Relaxed point defects in Cu2Al2Si5Se6S4 (C2)

Each is one defect in a periodic cell, named by the atoms that it adds and removes. Nearby atoms may have rearranged, and its site needn't be the most stable one. Unless it was free, the lattice is the bulk crystal's, which may come from another functional.

One interstitial Si atom (Al6Cu6S12Se18Si16, charge -2), loosely relaxed in r2SCAN+rVV10:
58
Lattice="0 10.4149 0 -8.0013 0 -7.9577 -8.0096 5.2074 7.9504" pbc="T T T"
Si -6.49 1.218 -6.453
Se -7.977 7.635 -5.55
Se -7.964 2.591 -5.345
S -5.447 10.239 -5.187
Al -6.543 4.067 -4.067
Cu -4.157 6.323 -4.105
Cu -9.409 6.437 -4.068
Al -11.823 9.139 -4.073
Al -6.875 9.021 -3.958
Cu -9.307 11.492 -4.027
Cu -4.528 0.881 -3.462
S -8.084 5.119 -2.769
S -13.152 10.423 -2.778
Se -10.57 2.695 -2.737
Se -10.791 7.644 -2.555
Se -5.427 7.709 -2.592
S -8.091 10.282 -2.541
Se -5.526 2.729 -2.398
S -3.877 10.252 -1.586
Si -6.861 6.348 -1.488
Si -11.941 11.712 -1.54
Si -3.849 3.952 -1.421
Si -9.368 8.997 -1.369
Si -5.335 5.187 -0.069
Se -13.262 12.942 -0.119
Se -2.397 2.846 -0.046
Si -15.89 5.26 -0.027
Se -8.209 7.529 -0.032
Se -2.539 7.55 -0.018
Si -10.738 10.364 -0.027
Se -7.942 12.787 -0.004
Se -13.001 7.558 0.239
Si -6.618 3.727 1.285
Si -1.353 9.057 1.259
Si -4.018 6.525 1.391
Si -9.351 11.639 1.393
Si -11.833 9.087 1.677
S -13.466 10.463 2.348
S -2.592 10.362 2.436
Se -5.197 12.722 2.368
S -7.803 5.018 2.496
Se -5.392 7.965 2.502
S -2.852 5.196 2.626
S -8.172 10.287 2.598
Se -10.689 13.054 2.589
Se -10.525 6.915 3.252
Cu -6.668 11.539 3.838
Al -4.169 3.845 3.876
Cu -6.669 6.447 3.925
Al -9.525 8.944 3.898
Al -9.064 14.183 3.938
Si -10.242 5.445 5.146
S -10.735 10.382 5.19
S -5.387 5.12 5.287
Se -7.661 8.177 5.339
Se -7.956 12.722 5.474
Si -9.028 6.792 6.531
Si -6.592 14.249 6.517

One interstitial Si atom (Al6Cu6S12Se18Si16, charge -4), loosely relaxed in r2SCAN+rVV10:
58
Lattice="0 10.4149 0 -8.0013 0 -7.9577 -8.0096 5.2074 7.9504" pbc="T T T"
Se -7.836 7.676 -5.546
Se -7.856 2.529 -5.397
S -10.068 4.629 -5.28
S -5.285 10.311 -5.245
Cu -9.231 6.367 -4.104
Cu -4.086 6.3 -4.009
Al -6.788 9.112 -4.028
Cu -9.309 11.543 -4.039
Cu -4.042 1.248 -3.85
Al -6.389 3.756 -3.928
Se -10.719 2.71 -2.833
S -7.843 5.132 -2.787
Se -10.768 7.614 -2.752
S -13.203 10.385 -2.774
Se -5.307 7.865 -2.583
S -8.065 10.317 -2.587
S -2.705 5.29 -2.538
Se -5.255 2.58 -2.332
Si -11.973 11.726 -1.605
Si -6.736 6.422 -1.507
Si -9.379 8.985 -1.526
Si -14.569 14.274 -1.417
Si -3.387 4.277 -0.677
Se -8.232 7.546 -0.166
Si -10.699 10.379 -0.105
Se -13.313 12.851 -0.135
Se -2.8 2.075 0.016
Si -15.864 5.179 0.015
Si -5.489 5.212 0.033
Se -13.085 7.575 0.027
Se -8.09 12.787 -0.017
Si -1.676 5.335 0.586
Se -3.04 7.296 0.652
Si -6.801 3.766 1.243
Si -1.329 8.977 1.172
Si -11.986 9.05 1.343
Si -14.468 6.38 1.414
Si -9.421 11.651 1.412
Si -4.774 6.205 1.984
Se -5.332 12.886 2.42
S -8.059 5.041 2.494
S -13.316 10.289 2.481
S -2.525 10.292 2.469
Se -10.595 7.691 2.553
Se -5.807 8.167 2.593
Se -10.797 13.051 2.591
S -8.204 10.434 2.7
Al -4.152 4.301 3.52
Al -3.939 9.125 3.748
Cu -6.836 6.343 3.93
Cu -6.698 11.656 3.956
Al -9.217 14.235 3.976
Al -9.546 9.183 4.068
S -10.518 5.144 5.244
S -5.416 5.163 5.304
Se -8.023 7.908 5.416
Se -8.073 12.84 5.528
Si -9.315 6.404 6.558

One interstitial Si atom (Al6Cu6S12Se18Si16, charge +1, atomic moments summing to 0.4 μB), relaxed in r2SCAN+rVV10:
58
Lattice="0 10.4149 0 -8.0013 0 -7.9577 -8.0096 5.2074 7.9504" pbc="T T T"
Si -9.313 9.019 -6.561
Si -6.606 1.284 -6.465
Se -7.884 7.623 -5.464
Se -8.03 2.653 -5.298
S -5.411 10.394 -5.236
Cu -9.306 6.415 -3.969
Al -6.776 9.11 -3.954
Cu -9.309 11.498 -3.973
Cu -3.969 1.201 -3.94
Al -6.478 3.886 -3.937
Cu -3.957 6.32 -3.929
Al -11.815 9.112 -3.949
S -7.884 5.155 -2.686
S -13.188 10.389 -2.675
Se -10.565 2.65 -2.629
S -13.324 5.121 -2.557
Se -5.256 7.861 -2.583
S -2.671 5.116 -2.49
Se -10.706 7.627 -2.463
S -8.022 10.33 -2.519
Se -5.362 2.42 -2.427
Si -6.699 6.481 -1.461
Si -11.97 11.684 -1.446
Si -3.959 3.853 -1.304
Si -9.264 9.022 -1.346
Si -14.555 14.237 -1.35
Se -2.723 2.367 0.01
Si -5.382 5.181 0.02
Se -8.037 7.631 -0.017
Se -13.284 7.663 0.049
Si -10.642 10.381 0.032
Se -13.296 12.875 -0.02
Si -15.944 15.595 0.019
Se -2.587 7.608 0.054
Se -7.994 12.867 0.052
Si -1.698 4.845 0.409
Si -6.755 3.817 1.392
Si -12.031 9.019 1.397
Si -4.071 6.531 1.452
Si -9.313 11.693 1.506
Se -10.588 7.619 2.493
S -2.587 10.314 2.531
Se -5.281 12.828 2.455
S -7.95 5.129 2.597
S -13.251 10.332 2.587
S -2.774 5.215 2.662
Se -5.402 7.922 2.653
S -8.101 10.387 2.724
Se -10.715 13.083 2.67
Al -4.141 3.817 3.98
Cu -6.641 6.329 4.008
Al -9.467 9.087 3.983
Cu -6.646 11.612 4.007
Al -9.165 14.292 4.033
S -10.542 5.171 5.311
Se -7.911 7.893 5.38
Se -8.019 12.837 5.539
Si -9.283 6.45 6.492

One interstitial Si atom (Al6Cu6S12Se18Si16, charge +3, atomic moments summing to 0.6 μB), relaxed in r2SCAN+rVV10:
58
Lattice="0 10.4149 0 -8.0013 0 -7.9577 -8.0096 5.2074 7.9504" pbc="T T T"
Si -6.644 1.31 -6.455
Si -9.244 8.998 -6.357
Se -8.083 2.672 -5.331
Se -7.812 7.604 -5.326
S -5.449 10.373 -5.282
Cu -4.1 1.305 -4.029
Al -6.521 3.88 -3.956
Cu -3.992 6.349 -3.967
Cu -9.342 11.515 -3.991
Cu -9.335 6.405 -3.932
Al -11.846 9.07 -3.933
Al -6.739 9.155 -3.857
S -7.887 5.169 -2.676
S -13.265 10.324 -2.675
Se -10.623 2.639 -2.618
S -13.346 5.201 -2.609
S -2.698 5.152 -2.536
Se -5.204 7.887 -2.529
S -8.058 10.374 -2.514
Se -5.405 2.411 -2.411
Se -10.738 7.608 -2.437
Si -6.696 6.503 -1.461
Si -12.04 11.66 -1.489
Si -3.94 3.839 -1.379
Si -9.289 9.033 -1.368
Si -14.52 14.316 -1.408
Si -1.594 8.916 -1.316
Se -13.475 12.804 -0.097
Se -2.685 2.475 -0.018
Si -5.367 5.161 -0.041
Se -13.33 7.634 0.024
Se -8.038 7.671 -0.039
Si -10.708 10.361 -0.01
Si -0.022 10.354 -0.011
Se -8.007 12.859 -0.009
Se -2.282 7.328 0.244
Si -6.744 3.8 1.299
Si -12.082 8.996 1.37
Si -9.38 11.715 1.404
Si -4.155 6.393 1.553
S -7.918 5.241 2.401
Se -10.601 7.599 2.466
Se -5.404 7.988 2.527
S -2.626 10.298 2.546
Se -5.297 12.87 2.463
Se -10.836 13.111 2.517
S -13.278 10.317 2.567
S -8.193 10.406 2.649
S -2.795 5.205 2.688
Al -9.232 14.402 3.646
Cu -6.562 11.414 3.808
Cu -6.617 6.373 3.875
Al -4.128 3.877 3.974
Al -9.522 9.119 3.95
S -10.522 5.21 5.208
Se -8.058 12.952 5.247
Se -7.889 7.921 5.261
Si -9.257 6.662 6.532

One interstitial Si atom (Al6Cu6S12Se18Si16, charge -1, atomic moments summing to 0.5 μB), loosely relaxed in r2SCAN+rVV10:
58
Lattice="0 10.4149 0 -8.0013 0 -7.9577 -8.0096 5.2074 7.9504" pbc="T T T"
Si -6.557 1.172 -6.451
Se -7.962 7.647 -5.544
Se -7.982 2.59 -5.351
S -5.402 10.317 -5.175
Cu -9.381 6.432 -4.064
Al -6.54 3.98 -4.034
Al -6.814 9.025 -3.97
Al -11.837 9.129 -4.031
Cu -9.293 11.496 -3.985
Cu -4.193 1.16 -3.68
S -8.079 5.076 -2.784
Se -10.574 2.663 -2.665
Se -5.401 7.608 -2.668
S -13.174 10.396 -2.714
S -2.656 5.18 -2.628
Se -10.759 7.636 -2.534
S -8.033 10.278 -2.541
Se -5.486 2.679 -2.382
S -4.049 10.233 -1.77
Si -6.84 6.299 -1.514
Si -11.974 11.696 -1.485
Si -3.85 3.926 -1.363
Si -9.303 8.977 -1.388
Se -8.149 7.517 -0.061
Se -13.314 12.907 -0.076
Se -2.452 2.779 0.032
Si -15.948 5.226 -0.01
Si -5.344 5.169 -0.044
Se -2.614 7.616 -0.006
Si -10.663 10.343 -0.016
Se -7.932 12.77 0.004
Se -13.176 7.498 0.062
Si -6.64 3.729 1.31
Si -1.387 9.049 1.294
Si -4.042 6.53 1.415
Si -11.997 8.954 1.377
Si -9.318 11.644 1.439
S -13.309 10.322 2.409
Se -5.209 12.751 2.416
S -7.843 5.05 2.484
S -2.595 10.358 2.496
S -2.854 5.211 2.645
Se -5.41 7.952 2.555
S -8.115 10.327 2.645
Se -10.703 13.046 2.578
Se -10.717 7.529 2.719
Al -4.15 3.851 3.922
Cu -6.66 6.381 3.929
Cu -12.012 11.451 3.866
Cu -6.643 11.573 3.918
Al -9.103 14.241 3.918
Al -9.399 9.043 4.02
Si -10.296 5.44 5.196
S -5.39 5.104 5.332
Se -7.67 8.078 5.366
Se -8.01 12.765 5.464
Si -6.62 14.232 6.541
Si -9.103 6.759 6.59

One interstitial Si atom (Al6Cu6S12Se18Si16, charge -3, atomic moments summing to 0.4 μB), loosely relaxed in r2SCAN+rVV10:
58
Lattice="0 10.4149 0 -8.0013 0 -7.9577 -8.0096 5.2074 7.9504" pbc="T T T"
Se -7.847 7.653 -5.517
Se -7.873 2.518 -5.362
S -10.053 4.65 -5.302
S -5.313 10.31 -5.232
Cu -9.243 6.352 -4.065
Cu -4.073 6.293 -4.039
Al -6.786 9.111 -3.996
Cu -9.334 11.539 -4.028
Cu -4.059 1.261 -3.862
Al -6.387 3.762 -3.908
Se -10.718 2.714 -2.83
S -7.855 5.115 -2.758
Se -10.773 7.595 -2.704
S -13.236 10.4 -2.728
S -2.679 5.304 -2.57
Se -5.304 7.843 -2.601
S -8.084 10.314 -2.581
Se -5.23 2.599 -2.306
Si -11.976 11.742 -1.584
Si -6.723 6.408 -1.504
Si -9.379 8.985 -1.497
Si -3.39 4.261 -0.741
Se -8.204 7.552 -0.161
Si -10.714 10.377 -0.084
Se -13.3 12.901 -0.125
Se -2.809 2.078 0.026
Si -5.45 5.206 0.037
Se -13.154 7.54 -0.001
Se -8.059 12.789 -0.042
Si -15.929 15.555 -0.01
Si -1.637 5.281 0.539
Se -2.927 7.346 0.523
Si -6.796 3.766 1.259
Si -12.046 9.019 1.329
Si -1.347 8.959 1.29
Si -14.513 6.359 1.428
Si -9.39 11.661 1.408
Si -4.666 6.263 1.96
Se -5.315 12.907 2.435
S -8.038 5.068 2.488
Se -10.622 7.684 2.527
S -13.34 10.288 2.476
S -2.57 10.271 2.503
Se -5.769 8.188 2.576
Se -10.782 13.057 2.576
S -8.192 10.418 2.692
Al -4.125 4.309 3.528
Al -3.974 9.115 3.841
Cu -6.812 6.383 3.908
Cu -6.695 11.653 3.943
Al -9.545 9.163 4.045
Al -9.213 14.254 3.957
S -10.547 15.553 5.226
S -5.421 5.183 5.286
Se -8.025 7.896 5.412
Se -8.071 12.847 5.507
Si -9.354 6.402 6.531
Si -6.569 14.272 6.516

One interstitial Se atom (Al6Cu6S12Se19Si15, charge +2), loosely relaxed in r2SCAN+rVV10:
58
Lattice="0 10.4149 0 -8.0013 0 -7.9577 -8.0096 5.2074 7.9504" pbc="T T T"
Si -6.643 1.159 -6.474
Se -7.932 7.618 -5.489
Se -8.017 2.65 -5.308
S -5.393 10.375 -5.251
Cu -9.342 6.414 -3.974
Al -11.852 9.116 -3.979
Al -6.809 9.081 -3.987
Cu -9.4 11.489 -3.988
Al -6.452 3.977 -3.922
Se -10.589 2.695 -2.654
S -7.893 5.186 -2.684
S -13.223 10.395 -2.698
Se -5.263 7.892 -2.61
S -8.028 10.369 -2.579
S -13.359 5.127 -2.505
S -2.686 5.199 -2.537
Se -10.725 7.659 -2.464
Se -5.35 2.452 -2.434
Si -6.689 6.515 -1.466
Si -11.999 11.716 -1.502
Si -3.956 3.925 -1.376
Si -9.273 9.057 -1.383
Si -14.607 14.191 -1.382
Se -2.571 2.55 -0.033
Si -5.353 5.235 0.02
Se -2.651 7.645 0.018
Se -8.021 7.701 -0.044
Se -13.438 7.768 0.006
Se -15.992 8.6 -0.02
Si -10.65 10.441 -0.031
Se -13.343 12.851 -0.048
Se -7.999 12.942 0.019
Si -16.003 15.516 -0.007
Si -6.734 3.853 1.373
Si -1.394 8.975 1.367
Si -12.053 9.138 1.369
Si -9.318 11.743 1.445
Si -4.001 6.522 1.476
Se -10.66 7.662 2.426
S -2.636 10.33 2.49
S -13.316 10.412 2.529
Se -5.285 12.868 2.452
S -7.968 5.166 2.578
Se -5.416 7.918 2.617
Se -10.743 13.112 2.598
S -2.787 5.201 2.674
S -8.119 10.41 2.658
Al -9.55 9.192 3.902
Al -4.149 3.913 3.957
Cu -6.581 6.297 3.965
Cu -12.006 6.457 3.972
Cu -11.998 11.566 3.969
Cu -6.665 11.622 3.962
Al -9.189 14.287 3.978
S -10.615 15.571 5.236
Se -7.991 7.843 5.285
Se -8.071 12.824 5.484
Si -9.363 6.355 6.464

One interstitial Se atom (Al6Cu6S12Se19Si15, charge +4), loosely relaxed in r2SCAN+rVV10:
58
Lattice="0 10.4149 0 -8.0013 0 -7.9577 -8.0096 5.2074 7.9504" pbc="T T T"
Si -8.009 10.329 -7.941
Si -6.601 1.221 -6.545
Se -7.876 7.532 -5.556
Se -7.959 2.627 -5.299
S -5.413 10.354 -5.31
Cu -9.543 11.514 -4.205
Cu -9.297 6.454 -3.969
Al -6.814 9.08 -4.05
Al -6.445 3.936 -3.913
Al -11.934 8.89 -3.879
S -7.867 5.197 -2.662
Se -5.251 7.925 -2.65
S -13.231 10.298 -2.668
S -8.199 10.329 -2.736
Se -10.632 2.666 -2.625
Se -5.332 2.402 -2.426
S -13.459 5.223 -2.429
Se -10.745 7.463 -2.373
Si -3.951 3.949 -1.506
Si -6.654 6.548 -1.489
Si -12.035 11.637 -1.466
Si -9.3 9.007 -1.421
Si -14.639 14.187 -1.356
Se -2.127 2.989 -0.319
Se -2.618 7.564 -0.063
Se -7.937 7.785 -0.072
Se -13.368 12.82 -0.058
Si -5.323 5.196 -0.042
Se -13.382 7.684 -0.03
Si -10.677 10.351 -0.027
Se -7.889 12.743 -0.042
Si -6.767 3.812 1.238
Si -1.359 8.872 1.307
Si -12.084 8.985 1.323
Si -4.031 6.548 1.399
Si -9.312 11.669 1.408
Se -2.819 2.5 2.076
Se -10.624 7.555 2.362
S -7.954 5.11 2.46
S -2.73 10.016 2.507
S -13.325 10.312 2.485
Se -10.721 13.093 2.518
Se -5.48 7.859 2.582
S -8.109 10.317 2.593
Se -5.378 12.886 2.653
S -2.847 5.33 2.787
Al -9.52 9.047 3.842
Cu -6.675 6.254 3.914
Cu -12.003 6.423 3.932
Cu -12.074 11.602 3.851
Al -9.205 14.297 3.91
Cu -6.742 11.421 4.023
Al -4.21 4.041 4.146
S -10.577 5.167 5.248
Se -7.923 7.866 5.234
S -10.728 10.399 5.224
Se -8.044 12.832 5.405
Si -9.228 6.376 6.361

One interstitial Se atom (Al6Cu6S12Se19Si15, charge -2), loosely relaxed in r2SCAN+rVV10:
58
Lattice="0 10.4149 0 -8.0013 0 -7.9577 -8.0096 5.2074 7.9504" pbc="T T T"
Si -6.717 1.292 -6.508
Se -8.145 7.705 -5.564
Se -8.079 2.68 -5.303
S -5.513 10.376 -5.303
S -10.65 10.445 -5.157
S -10.857 5.175 -4.913
Al -6.905 9.085 -4.053
Cu -4.096 1.223 -4.001
Al -6.431 3.819 -3.946
Cu -9.278 6.438 -3.893
Al -11.912 9.03 -3.924
Cu -9.28 11.627 -3.821
Se -5.294 7.82 -2.793
S -7.839 5.155 -2.716
S -13.27 10.346 -2.647
Se -10.664 2.693 -2.47
S -7.984 10.329 -2.498
Se -5.2 2.592 -2.422
S -13.54 5.053 -2.397
Se -10.701 7.634 -2.381
Si -6.6 6.43 -1.506
Si -12.05 11.634 -1.421
Si -9.232 9.015 -1.342
Si -3.423 4.103 -1.126
Se -2.854 2.043 -0.102
Se -7.901 7.649 -0.059
Si -5.208 5.177 -0.022
Se -13.357 7.608 -0.022
Si -10.65 10.346 0.001
Si -0.075 10.382 0.019
Se -13.464 12.729 0.019
Se -7.841 12.792 0.004
Se -1.791 5.3 0.11
Se -3.168 8.375 0.059
Si -6.621 3.802 1.331
Si -3.599 6.332 1.283
Si -12.071 8.962 1.307
Si -1.596 9.222 1.391
Si -9.266 11.657 1.407
Se -10.639 7.512 2.337
S -13.39 10.255 2.389
S -7.898 5.064 2.515
Se -5.258 12.836 2.549
Se -10.684 13.081 2.488
S -8.053 10.322 2.588
Se -5.271 7.697 2.684
Cu -12.092 11.521 3.703
Al -9.471 8.996 3.794
Al -9.141 14.225 3.924
Cu -6.652 6.278 4.003
Cu -6.721 11.59 3.996
Al -4.253 3.896 4.138
S -10.714 10.338 5.012
S -10.548 5.128 5.074
Se -8.01 7.833 5.295
Se -8.171 12.746 5.521
Si -9.397 6.373 6.404
Si -6.753 14.114 6.689

One interstitial Se atom (Al6Cu6S12Se19Si15, charge +1, atomic moments summing to 0.7 μB), loosely relaxed in r2SCAN+rVV10:
58
Lattice="0 10.4149 0 -8.0013 0 -7.9577 -8.0096 5.2074 7.9504" pbc="T T T"
Si -6.706 1.253 -6.44
Se -7.944 7.647 -5.477
S -5.429 10.401 -5.264
Se -8.026 2.583 -5.102
Cu -9.332 6.415 -3.961
Al -11.842 9.105 -3.966
Al -6.813 9.11 -3.977
Al -6.458 3.92 -3.866
Cu -9.412 11.427 -3.909
S -7.876 5.197 -2.658
S -13.235 10.385 -2.706
Se -10.623 2.672 -2.636
S -2.662 5.188 -2.595
Se -5.262 7.908 -2.605
S -13.362 5.128 -2.528
S -8.042 10.324 -2.508
Se -5.304 2.441 -2.389
Se -10.741 7.631 -2.445
Si -12.028 11.701 -1.489
Si -3.914 3.943 -1.385
Si -6.678 6.528 -1.448
Si -14.613 14.221 -1.369
Si -9.29 9.014 -1.341
Se -2.498 2.64 -0.052
Si -5.334 5.224 0.01
Se -2.622 7.638 0.016
Se -8.03 7.663 0.001
Se -13.502 7.848 0.028
Se -15.977 8.752 -0.024
Si -10.667 10.436 -0.017
Se -13.374 12.843 -0.04
Se -7.98 12.891 -0.026
Si -16.005 15.586 -0.01
Si -6.717 3.804 1.332
Si -1.391 9.009 1.356
Si -12.092 9.156 1.375
Si -9.326 11.756 1.43
Si -3.976 6.506 1.467
Se -10.708 7.652 2.382
Se -5.263 12.838 2.434
S -7.959 5.11 2.505
S -2.638 10.333 2.511
Se -5.38 7.896 2.607
S -13.348 10.394 2.578
S -8.136 10.42 2.636
Se -10.746 13.132 2.585
S -2.776 5.192 2.687
Al -9.547 9.136 3.85
Al -4.157 3.899 3.948
Cu -6.569 6.227 3.881
Cu -6.673 11.621 3.948
Cu -12.006 6.435 3.974
Cu -12.001 11.584 3.96
Al -9.19 14.311 3.969
Se -7.985 7.775 5.072
S -10.582 5.179 5.255
Se -8.059 12.85 5.471
Si -9.302 6.454 6.426

One interstitial Se atom (Al6Cu6S12Se19Si15, charge -1, atomic moments summing to 0.7 μB), loosely relaxed in r2SCAN+rVV10:
58
Lattice="0 10.4149 0 -8.0013 0 -7.9577 -8.0096 5.2074 7.9504" pbc="T T T"
Si -6.687 1.284 -6.496
Se -8.098 7.671 -5.543
Se -8.053 2.668 -5.289
S -5.489 10.375 -5.284
S -10.642 10.409 -5.249
S -10.834 5.148 -4.965
Cu -4.06 1.212 -3.99
Al -6.889 9.089 -4.037
Al -6.438 3.848 -3.939
Cu -9.294 6.42 -3.896
Al -11.881 9.042 -3.941
Cu -9.302 11.585 -3.869
Se -5.303 7.828 -2.75
S -7.852 5.151 -2.698
S -13.263 10.336 -2.676
Se -10.655 2.659 -2.511
S -8.003 10.331 -2.51
Se -5.222 2.556 -2.418
S -13.492 5.069 -2.431
Se -10.707 7.633 -2.398
Si -6.633 6.445 -1.485
Si -12.048 11.622 -1.44
Si -9.25 9.025 -1.345
Si -14.708 14.136 -1.296
Si -3.61 4.019 -1.227
Se -2.801 2.139 -0.071
Se -7.943 7.656 -0.052
Si -5.266 5.173 -0.005
Se -13.346 7.617 -0.008
Se -3.045 8.226 0.004
Si -10.66 10.357 0.008
Si -0.032 10.385 0.011
Se -13.446 12.734 -0.002
Se -7.892 12.812 -0.001
Se -1.862 5.287 0.116
Si -6.673 3.798 1.34
Si -3.701 6.344 1.342
Si -12.068 8.973 1.321
Si -1.517 9.165 1.374
Si -9.29 11.676 1.421
Se -10.634 7.541 2.375
S -13.37 10.274 2.42
S -7.918 5.084 2.532
Se -5.267 12.833 2.509
Se -10.705 13.102 2.51
S -8.075 10.344 2.604
Se -5.266 7.711 2.66
Cu -12.085 11.551 3.745
Al -9.47 9.026 3.828
Al -9.158 14.244 3.941
Cu -6.648 6.285 3.994
Cu -6.699 11.589 3.977
Al -4.243 3.86 4.11
S -10.545 5.14 5.14
S -10.729 10.363 5.077
Se -7.981 7.857 5.298
Se -8.128 12.766 5.503
Si -9.36 6.407 6.421

One interstitial S atom (Al6Cu6S13Se18Si15, charge +2), loosely relaxed in r2SCAN+rVV10:
58
Lattice="0 10.4149 0 -8.0013 0 -7.9577 -8.0096 5.2074 7.9504" pbc="T T T"
Si -6.73 1.174 -6.428
Se -7.948 7.619 -5.48
Se -8.043 2.683 -5.318
S -5.422 10.38 -5.277
Cu -4.034 1.258 -3.986
Cu -9.348 6.416 -3.955
Al -11.84 9.114 -3.975
Al -6.821 9.082 -3.98
Cu -9.351 11.506 -3.986
Al -6.508 3.921 -3.916
Se -10.588 2.688 -2.655
S -7.903 5.183 -2.669
S -13.218 10.393 -2.696
Se -5.264 7.881 -2.624
S -8.023 10.358 -2.552
S -13.351 5.112 -2.503
S -2.724 5.158 -2.533
Se -5.396 2.427 -2.434
Se -10.729 7.658 -2.443
Si -6.691 6.51 -1.464
Si -12.004 11.728 -1.503
Si -3.972 3.844 -1.353
Si -9.253 9.037 -1.365
Si -14.618 14.198 -1.37
S -15.497 8.658 -0.389
Se -2.643 2.512 -0.03
Si -5.348 5.22 0.011
Se -2.655 7.645 0.03
Se -13.455 7.738 -0.023
Se -8.011 7.681 -0.014
Si -0.02 10.319 0.005
Si -10.631 10.46 -0.049
Se -13.354 12.849 -0.042
Se -8.005 12.961 0.051
Si -6.719 3.865 1.391
Si -1.407 8.982 1.379
Si -12.039 9.217 1.377
Si -4 6.504 1.475
Si -9.33 11.756 1.456
Se -10.696 7.671 2.404
S -2.626 10.341 2.517
S -13.358 10.398 2.537
Se -5.292 12.856 2.462
S -7.966 5.177 2.597
Se -5.403 7.919 2.614
Se -10.748 13.12 2.615
S -2.782 5.203 2.686
S -8.122 10.413 2.659
Al -9.575 9.223 3.889
Al -4.14 3.902 3.951
Cu -6.563 6.3 3.97
Cu -12.003 11.55 3.954
Cu -6.67 11.619 3.973
Al -9.193 14.298 3.996
S -10.602 5.2 5.222
Se -7.953 7.81 5.284
Se -8.076 12.827 5.495
Si -9.424 6.393 6.527

One interstitial S atom (Al6Cu6S13Se18Si15, charge -2), loosely relaxed in r2SCAN+rVV10:
58
Lattice="0 10.4149 0 -8.0013 0 -7.9577 -8.0096 5.2074 7.9504" pbc="T T T"
Si -6.723 1.293 -6.515
Se -8.101 7.688 -5.558
Se -8.081 2.693 -5.32
S -5.51 10.387 -5.308
S -10.633 10.42 -5.182
S -10.836 5.236 -4.877
Cu -4.082 1.223 -4.001
Al -6.437 3.83 -3.95
Al -6.888 9.09 -4.046
Cu -9.245 6.482 -3.863
Al -11.912 9.025 -3.943
Cu -9.276 11.622 -3.846
Se -5.29 7.824 -2.772
S -7.842 5.157 -2.704
S -13.267 10.349 -2.666
Se -10.659 2.685 -2.496
S -7.98 10.341 -2.507
Se -5.209 2.589 -2.437
S -13.52 5.062 -2.416
Se -10.702 7.652 -2.375
Si -6.615 6.443 -1.495
Si -12.044 11.632 -1.439
Si -9.231 9.035 -1.345
Si -3.462 4.093 -1.096
Se -2.875 2.014 -0.117
Se -7.91 7.671 -0.055
Si -5.254 5.171 -0.016
Se -13.357 7.622 -0.014
Se -3.068 8.27 0.045
Si -10.647 10.359 -0.004
Si -0.07 10.378 0.005
Se -13.453 12.736 -0.004
Se -7.871 12.799 0.004
S -1.996 5.177 0.149
Si -6.654 3.805 1.333
Si -3.584 6.261 1.258
Si -12.068 8.979 1.307
Si -1.555 9.189 1.392
Si -9.282 11.665 1.417
Se -10.638 7.536 2.348
S -13.377 10.271 2.403
S -7.908 5.068 2.534
Se -5.25 12.858 2.526
Se -10.698 13.084 2.504
S -8.065 10.334 2.597
Se -5.271 7.709 2.658
Cu -12.074 11.517 3.739
Al -9.48 9.016 3.817
Al -9.144 14.215 3.932
Cu -6.641 6.3 3.995
Cu -6.702 11.6 3.977
Al -4.232 3.907 4.113
S -10.559 5.108 5.076
S -10.705 10.348 5.067
Se -8.016 7.83 5.297
Se -8.15 12.739 5.523
Si -9.405 6.362 6.396
Si -6.735 14.128 6.671

One interstitial S atom (Al6Cu6S13Se18Si15, charge +1, atomic moments summing to 0.7 μB), loosely relaxed in r2SCAN+rVV10:
58
Lattice="0 10.4149 0 -8.0013 0 -7.9577 -8.0096 5.2074 7.9504" pbc="T T T"
Si -6.752 1.198 -6.39
Se -7.959 7.634 -5.486
S -5.445 10.37 -5.251
Se -8.079 2.635 -5.225
Cu -4.013 1.215 -3.964
Cu -9.35 6.423 -3.957
Al -11.845 9.102 -3.979
Al -6.841 9.082 -3.966
Al -6.516 3.901 -3.91
Cu -9.372 11.47 -3.934
S -7.9 5.192 -2.673
S -13.22 10.391 -2.716
Se -10.613 2.683 -2.638
S -2.714 5.141 -2.58
Se -5.275 7.886 -2.614
S -13.378 5.14 -2.535
S -8.048 10.326 -2.511
Se -5.373 2.438 -2.436
Se -10.745 7.645 -2.437
Si -6.69 6.504 -1.454
Si -12.033 11.722 -1.498
Si -3.933 3.848 -1.359
Si -14.619 14.226 -1.377
Si -9.281 9.015 -1.334
S -15.273 8.958 -0.183
Se -2.64 2.51 -0.035
Si -5.336 5.202 -0.001
Se -2.625 7.644 0.038
Se -8.026 7.655 0.005
Si -10.658 10.459 -0.034
Se -13.374 12.861 -0.038
Se -7.984 12.895 0.006
Se -13.463 7.767 0.055
Si -6.716 3.818 1.348
Si -1.392 9.026 1.362
Si -12.04 9.193 1.398
Si -9.335 11.755 1.444
Si -3.988 6.49 1.464
Se -10.708 7.647 2.394
S -7.965 5.123 2.518
S -2.633 10.341 2.524
S -13.364 10.385 2.549
Se -5.285 12.845 2.462
Se -5.388 7.904 2.591
S -8.144 10.415 2.646
Se -10.754 13.127 2.599
S -2.78 5.193 2.692
Cu -6.6 6.273 3.894
Al -9.546 9.141 3.88
Cu -12.015 11.563 3.948
Al -4.159 3.905 3.956
Cu -6.685 11.614 3.964
Al -9.192 14.314 3.976
Se -7.994 7.79 5.134
S -10.573 5.186 5.25
Se -8.072 12.849 5.481
Si -9.371 6.495 6.473
Si -8.023 15.591 7.927
